Relaxed surfaces of RuOs (P-6m2)

Miller indices refer to the conventional cell with roughly a = 2.7 Å, c = 4.3 Å. A slab's termination, or an adsorbate's site, needn't be the most stable one. Unless it was free, the lattice is the bulk crystal's, which may come from another functional.

A (0001) slab (4 Os and 4 Ru atoms), relaxed in r2SCAN with the first 4 atoms held:
8
Lattice="2.7196 0 0 -1.3598 2.3552 0 0 0 29.4495" pbc="T T F"
Os 0 1.57 11.504
Ru 0 0 13.651
Os 0 1.57 15.798
Ru 0 0 17.945
Os 0 1.57 7.274
Ru 0 0 9.35
Os 0 1.57 20.103
Ru 0 0 22.159

A (10-11) slab (8 Os and 8 Ru atoms), relaxed in r2SCAN with the first 6 atoms held:
16
Lattice="2.7196 0 0 1.3598 4.8976 0 0 0 29.2192" pbc="T T F"
Ru 2.72 1.5 11.684
Os 1.36 3.005 13.405
Ru 1.36 0.367 13.749
Os 2.72 1.872 15.47
Ru 1.36 4.132 15.814
Os 1.36 0.74 17.535
Os 1.357 1.527 7.328
Ru 2.72 3.739 7.578
Os 2.719 0.378 9.253
Ru 1.36 2.643 9.594
Os 2.719 4.134 11.348
Ru 2.719 3 17.876
Os 1.359 4.496 19.637
Ru 1.36 1.852 19.957
Os 2.719 3.395 21.617
Ru 2.72 0.72 21.917

A (10-10) slab (7 Os and 7 Ru atoms), relaxed in r2SCAN with the first 6 atoms held:
14
Lattice="2.7196 0 0 0 4.2941 0 0 0 29.3364" pbc="T T F"
Ru 0 0 11.92
Os 1.36 2.147 12.706
Ru 1.36 0 14.276
Os 0 2.147 15.061
Ru 0 0 16.631
Os 1.36 2.147 17.416
Ru 0 0 7.311
Os 1.36 2.147 8.007
Ru 1.36 0 9.55
Os 0 2.147 10.328
Ru 1.36 0 19.007
Os 0 2.147 19.788
Ru 0 0 21.37
Os 1.36 2.147 22.008

A (30-32) slab (15 Os and 15 Ru atoms), relaxed in r2SCAN with the first 10 atoms held:
30
Lattice="2.7196 0 0 0 13.7166 0 0 0 24.7426" pbc="T T F"
Os 0 0.938 10.897
Ru 1.36 3.224 10.897
Os 1.36 9.813 11.634
Ru 0 12.099 11.634
Os 0 4.971 12.371
Ru 1.36 7.257 12.371
Os 1.36 0.129 13.109
Ru 0 2.415 13.109
Os 0 9.004 13.846
Ru 1.36 11.29 13.846
Os 1.36 11.459 7.339
Ru 0 13.693 7.307
Ru 1.36 8.835 7.974
Os 0 6.608 8.067
Os 1.36 1.748 8.723
Ru 0 3.991 8.716
Os 0 10.604 9.408
Ru 1.36 12.889 9.412
Os 1.36 5.759 10.137
Ru 0 8.058 10.137
Os 1.36 4.18 14.616
Ru 0 6.458 14.595
Ru 1.36 1.621 15.317
Os 0 13.065 15.336
Os 1.36 8.224 15.99
Ru 0 10.466 16.064
Os 0 3.389 16.736
Ru 1.36 5.632 16.703
Ru 0 0.801 17.424
Os 1.36 12.286 17.413

A (30-32) slab (30 Os and 30 Ru atoms), relaxed in r2SCAN with the first 24 atoms held:
60
Lattice="2.7196 0 0 0 27.4332 0 0 0 25.4799" pbc="T T F"
Os 0 0.938 10.897
Ru 1.36 3.224 10.897
Os 0 14.655 10.897
Ru 1.36 16.941 10.897
Os 1.36 9.813 11.634
Ru 0 12.099 11.634
Os 1.36 23.529 11.634
Ru 0 25.816 11.634
Os 0 4.971 12.371
Ru 1.36 7.257 12.371
Os 0 18.688 12.371
Ru 1.36 20.974 12.371
Os 1.36 0.129 13.109
Ru 0 2.415 13.109
Os 1.36 13.846 13.109
Ru 0 16.132 13.109
Os 0 9.004 13.846
Ru 1.36 11.29 13.846
Os 0 22.721 13.846
Ru 1.36 25.007 13.846
Os 1.36 4.162 14.583
Ru 0 6.448 14.583
Os 1.36 17.879 14.583
Ru 0 20.165 14.583
Os 1.36 25.186 7.337
Ru 0 27.421 7.303
Ru 1.36 8.851 8.046
Ru 1.36 22.559 7.979
Os 0 6.621 8.074
Os 0 20.327 8.065
Os 1.36 1.753 8.723
Ru 0 3.994 8.713
Ru 0 17.709 8.725
Os 1.36 15.488 8.816
Os 0 24.328 9.407
Ru 1.36 26.611 9.411
Os 0 10.629 9.459
Ru 1.36 12.876 9.468
Os 1.36 5.753 10.141
Os 1.36 19.492 10.143
Ru 0 21.779 10.133
Ru 0 8.045 10.151
Ru 1.36 1.604 15.329
Os 0 13.067 15.342
Ru 1.36 15.341 15.321
Os 0 26.765 15.352
Os 1.36 8.218 15.981
Ru 0 10.459 16.068
Os 1.36 21.935 16.076
Ru 0 24.206 16.055
Os 0 3.384 16.725
Ru 1.36 5.619 16.686
Os 0 17.095 16.724
Ru 1.36 19.338 16.803
Ru 0 0.788 17.437
Os 1.36 12.281 17.41
Ru 0 14.516 17.434
Os 1.36 25.975 17.472
Os 0 21.152 18.154
Ru 1.36 23.383 18.162

A (20-21) slab (14 Os and 14 Ru atoms), relaxed in r2SCAN with the first 12 atoms held:
28
Lattice="2.7196 0 0 1.3598 8.9054 0 0 0 29.3731" pbc="T T F"
Ru 1.36 7.66 11.753
Os 2.72 5.381 11.942
Ru 2.72 2.895 12.888
Os 1.36 0.617 13.078
Ru 2.72 7.037 14.024
Os 1.36 4.758 14.213
Ru 1.36 2.273 15.16
Os 1.36 8.9 15.349
Ru 1.36 6.414 16.295
Os 2.72 4.136 16.485
Ru 2.72 1.65 17.431
Os 2.72 8.277 17.62
Ru 1.362 8.898 7.296
Os 2.721 6.678 7.517
Ru 2.722 4.117 8.37
Os 1.362 1.878 8.559
Ru 2.721 8.269 9.468
Os 1.362 5.994 9.652
Ru 1.361 3.538 10.593
Os 2.721 1.251 10.788
Ru 2.718 5.779 18.596
Os 1.359 3.495 18.782
Ru 1.359 1.027 19.705
Os 1.359 7.678 19.917
Ru 1.359 5.141 20.869
Os 2.718 2.897 20.968
Ru 2.719 0.388 21.882
Os 2.719 7.071 22.049

A (30-31) slab (15 Os and 15 Ru atoms), relaxed in r2SCAN with the first 12 atoms held:
30
Lattice="2.7196 0 0 1.3598 13.0959 0 0 0 25.618" pbc="T T F"
Os 2.72 1.547 10.685
Ru 1.36 8.025 11.071
Os 2.72 5.771 11.458
Ru 1.36 12.249 11.844
Os 2.72 9.996 12.23
Ru 2.72 3.377 12.616
Os 1.36 1.124 13.002
Ru 2.72 7.601 13.388
Os 1.36 5.348 13.774
Ru 2.72 11.825 14.16
Os 1.36 9.572 14.547
Ru 1.36 2.953 14.933
Ru 2.719 0.002 7.299
Os 2.719 10.896 7.721
Ru 2.719 4.197 8.093
Os 1.36 1.963 8.406
Ru 2.719 8.414 8.798
Os 1.36 6.203 9.171
Ru 2.72 12.65 9.527
Os 1.36 10.401 9.909
Ru 1.36 3.805 10.287
Os 2.719 0.692 15.331
Ru 1.36 7.185 15.696
Os 2.719 4.957 16.096
Ru 1.36 11.379 16.498
Os 2.719 9.164 16.787
Ru 2.719 2.551 17.26
Os 1.36 0.314 17.496
Ru 2.72 6.736 17.913
Os 1.36 4.535 18.295

A (10-16) slab (15 Os and 15 Ru atoms), relaxed in r2SCAN with the first 12 atoms held:
30
Lattice="2.7196 0 0 0 14.7694 0 0 0 25.8329" pbc="T T F"
Ru 1.36 9.257 11.09
Os 1.36 1.122 11.319
Ru 0 7.004 11.775
Os 0 13.637 12.003
Ru 1.36 4.75 12.46
Os 1.36 11.384 12.688
Ru 0 2.497 13.145
Os 0 9.131 13.373
Ru 1.36 0.244 13.829
Os 1.36 6.877 14.058
Ru 0 12.759 14.514
Os 0 4.624 14.742
Os 1.36 14.506 7.362
Os 0 12.383 8
Os 1.36 10.113 8.666
Ru 0 1.196 9.058
Os 0 7.902 9.332
Ru 1.36 13.768 9.724
Os 1.36 5.642 10.008
Ru 0 11.491 10.432
Os 0 3.423 10.606
Ru 1.36 10.479 15.218
Os 1.36 2.382 15.413
Ru 0 8.237 15.811
Os 0 0.096 16.121
Ru 1.36 5.968 16.49
Os 1.36 12.675 16.754
Ru 0 3.741 17.162
Ru 1.36 1.468 17.834
Ru 0 14.061 18.469

A (10-12) slab (10 Os and 10 Ru atoms), relaxed in r2SCAN with the first 10 atoms held:
20
Lattice="2.7196 0 0 0 6.374 0 0 0 29.7581" pbc="T T F"
Ru 0 5.786 11.441
Os 0 2.019 11.97
Ru 1.36 4.045 13.028
Os 1.36 0.278 13.557
Ru 0 2.305 14.615
Os 0 4.912 15.144
Ru 1.36 0.564 16.201
Os 1.36 3.171 16.73
Ru 0 5.198 17.788
Os 0 1.431 18.317
Os 1.36 0.85 7.368
Ru 0 2.865 8.306
Os 0 5.531 8.782
Ru 1.36 1.154 9.84
Os 1.36 3.766 10.387
Ru 1.36 3.443 19.364
Os 1.36 6.067 19.93
Ru 0 1.694 20.968
Os 0 4.35 21.432
Ru 1.36 6.319 22.41

A (11-22) slab (14 Os and 14 Ru atoms), relaxed in r2SCAN:
28
Lattice="4.7104 0 0 0 5.0829 0 0 0 29.3541" pbc="T T F"
Ru 4.675 0.014 7.337
Os 3.943 2.547 7.378
Os 1.586 1.84 8.331
Ru 2.331 4.377 8.342
Os 3.909 1.075 9.514
Ru 0.025 3.624 9.518
Os 1.581 0.374 10.641
Ru 2.347 2.92 10.646
Ru 0.004 2.162 11.812
Os 3.925 4.705 11.815
Ru 2.357 1.453 12.95
Os 1.575 3.993 12.953
Ru 0.002 0.716 14.102
Os 3.927 3.258 14.101
Os 1.572 2.533 15.254
Ru 2.357 5.075 15.252
Os 3.93 1.798 16.401
Ru 0.002 4.337 16.404
Os 1.57 1.085 17.539
Ru 2.359 3.628 17.542
Os 3.937 0.333 18.713
Ru 4.703 2.87 18.708
Ru 2.38 2.166 19.836
Os 1.554 4.716 19.84
Ru 4.687 1.414 21.012
Os 3.941 3.951 21.023
Ru 2.32 0.694 22.017
Os 1.588 3.244 21.976

A (20-23) slab (15 Os and 15 Ru atoms), relaxed in r2SCAN with the first 12 atoms held:
30
Lattice="2.7196 0 0 1.3598 11.1212 0 0 0 27.9094" pbc="T T F"
Ru 2.72 0.323 11.605
Os 2.72 2.979 11.757
Ru 1.36 5.136 12.515
Os 1.36 7.791 12.666
Ru 2.72 9.948 13.424
Os 1.36 1.483 13.576
Ru 2.72 3.64 14.334
Os 2.72 6.295 14.485
Ru 1.36 8.452 15.243
Os 1.36 11.108 15.395
Ru 1.36 2.143 16.152
Os 1.36 4.799 16.304
Os 1.36 1.157 7.373
Ru 2.72 3.268 8
Os 2.719 5.979 8.235
Ru 1.36 8.12 8.912
Os 1.36 10.803 9.009
Ru 1.36 1.817 9.776
Os 1.36 4.481 9.91
Ru 2.72 6.646 10.664
Os 2.72 9.299 10.862
Ru 2.72 6.937 17.047
Os 2.719 9.594 17.256
Ru 2.719 0.633 17.984
Os 2.719 3.311 18.141
Ru 1.36 5.446 18.891
Os 1.36 8.127 18.979
Ru 2.72 10.263 19.7
Os 1.359 1.845 19.882
Ru 2.719 3.922 20.56
